Relaxed crystal structures

Ni5O8 (P4332), relaxed in r2SCAN+U:
{"group": "P4_332", "cell": {"a": 7.965}, "sites": [["Ni", "4a", 0.125, 0.125, 0.125], ["Ni", "4b", 0.625, 0.625, 0.625], ["Ni", "12d", 0.125, 0.3875, 0.8625], ["O", "8c", 0.3798, 0.3798, 0.3798], ["O", "24e", 0.156, 0.863, 0.1236]]}

Ni5O8 (P3121), relaxed in r2SCAN+U:
{"group": "P3_121", "cell": {"a": 5.568, "c": 13.766}, "sites": [["Ni", "3a", 0.0633, 0, "1/3"], ["Ni", "6c", 0.432, -0.0654, 0.9972], ["Ni", "6c", 0.4225, 0.4261, 0.1404], ["O", "6c", 0.6074, 0.7889, 0.0762], ["O", "6c", 0.0737, 0.2515, 0.0745], ["O", "6c", 0.609, 0.2492, 0.0776], ["O", "6c", 0.1064, 0.7715, 0.0687]]}

Ni9O14 (P-1), relaxed in r2SCAN+U:
{"group": "P-1", "cell": {"a": 4.793, "b": 10.103, "c": 5.31, "alpha": 58.61, "beta": 91.84, "gamma": 103.71}, "sites": [["Ni", "1a", 0, 0, 0], ["Ni", "2i", 0.5753, 0.1455, -0.0037], ["Ni", "2i", 0.287, 0.5768, 0.9791], ["Ni", "2i", 0.1165, 0.1646, 0.4233], ["Ni", "2i", 0.7976, 0.5894, 0.4353], ["O", "2i", 0.303, 0.9398, 0.2153], ["O", "2i", 0.4896, 0.2177, 0.23], ["O", "2i", 0.1808, 0.6414, 0.2272], ["O", "2i", 0.5577, 0.4949, 0.2358], ["O", "2i", 0.028, 0.3751, 0.2383], ["O", "2i", 0.7345, 0.8027, 0.2379], ["O", "2i", 0.8711, 0.0649, 0.2346]]}

Ni9O14 (P-1), relaxed in r2SCANh:
{"group": "P-1", "cell": {"a": 4.765, "b": 10.019, "c": 5.295, "alpha": 58.71, "beta": 92.21, "gamma": 103.83}, "sites": [["Ni", "1a", 0, 0, 0], ["Ni", "2i", 0.5753, 0.1457, -0.0038], ["Ni", "2i", 0.2865, 0.5766, 0.9804], ["Ni", "2i", 0.1214, 0.1654, 0.42], ["Ni", "2i", 0.7983, 0.5895, 0.4342], ["O", "2i", 0.3069, 0.9419, 0.2115], ["O", "2i", 0.4913, 0.2176, 0.2279], ["O", "2i", 0.182, 0.6434, 0.2246], ["O", "2i", 0.559, 0.4951, 0.234], ["O", "2i", 0.029, 0.3751, 0.237], ["O", "2i", 0.7343, 0.8031, 0.2365], ["O", "2i", 0.8714, 0.0654, 0.233]]}

Ni9O14 (C2), relaxed in r2SCAN+U:
{"group": "C2", "cell": {"a": 4.929, "b": 19.724, "c": 5.101, "beta": 109.33}, "sites": [["Ni", "2a", 0, 0, 0], ["Ni", "2a", 0, 0.1422, 0], ["Ni", "2a", 0, 0.2851, 0], ["Ni", "2a", 0, 0.428, 0], ["Ni", "2a", 0, 0.5713, 0], ["Ni", "2a", 0, 0.7137, 0], ["Ni", "2a", 0, 0.8572, 0], ["Ni", "2b", 0, 0.0711, 0.5], ["Ni", "2b", 0, 0.3542, 0.5], ["O", "4c", 0.2092, 0.07, 0.2158], ["O", "4c", 0.213, 0.3528, 0.2251], ["O", "4c", 0.2323, 0.2126, 0.1925], ["O", "4c", 0.2435, 0.9268, 0.1965], ["O", "4c", 0.2482, 0.7899, 0.2026], ["O", "4c", 0.2491, 0.0042, 0.7948], ["O", "4c", 0.2488, 0.1379, 0.7947]]}

Ni9O14 (P-1), relaxed in r2SCAN+U:
{"group": "P-1", "cell": {"a": 5.686, "b": 5.812, "c": 16.284, "alpha": 86.46, "beta": 85.45, "gamma": 61}, "sites": [["Ni", "1a", 0, 0, 0], ["Ni", "1d", 0.5, 0, 0], ["Ni", "2i", 0.0644, 0.5708, 0.5711], ["Ni", "2i", 0.1465, 0.1428, 0.1426], ["Ni", "2i", 0.1472, 0.6425, 0.1424], ["Ni", "2i", 0.2076, 0.7165, 0.7153], ["Ni", "2i", 0.2932, 0.2877, 0.285], ["Ni", "2i", 0.3531, 0.8586, 0.8575], ["Ni", "2i", 0.4287, 0.9234, 0.4224], ["Ni", "2i", 0.4338, 0.43, 0.4278], ["O", "2i", 0.0113, 0.4231, 0.2143], ["O", "2i", 0.0436, 0.0055, 0.7976], ["O", "2i", 0.1118, 0.1536, 0.3559], ["O", "2i", 0.1533, 0.7272, 0.9236], ["O", "2i", 0.1556, 0.5659, 0.3571], ["O", "2i", 0.1774, 0.1383, 0.9292], ["O", "2i", 0.2481, 0.2874, 0.4936], ["O", "2i", 0.2818, 0.8633, 0.0709], ["O", "2i", 0.2902, 0.7164, 0.497], ["O", "2i", 0.3371, 0.29, 0.0827], ["O", "2i", 0.3728, 0.4297, 0.631], ["O", "2i", 0.4278, 0.8545, 0.6423], ["O", "2i", 0.4457, 0.0109, 0.2085], ["O", "2i", 0.4733, 0.4206, 0.2139]]}
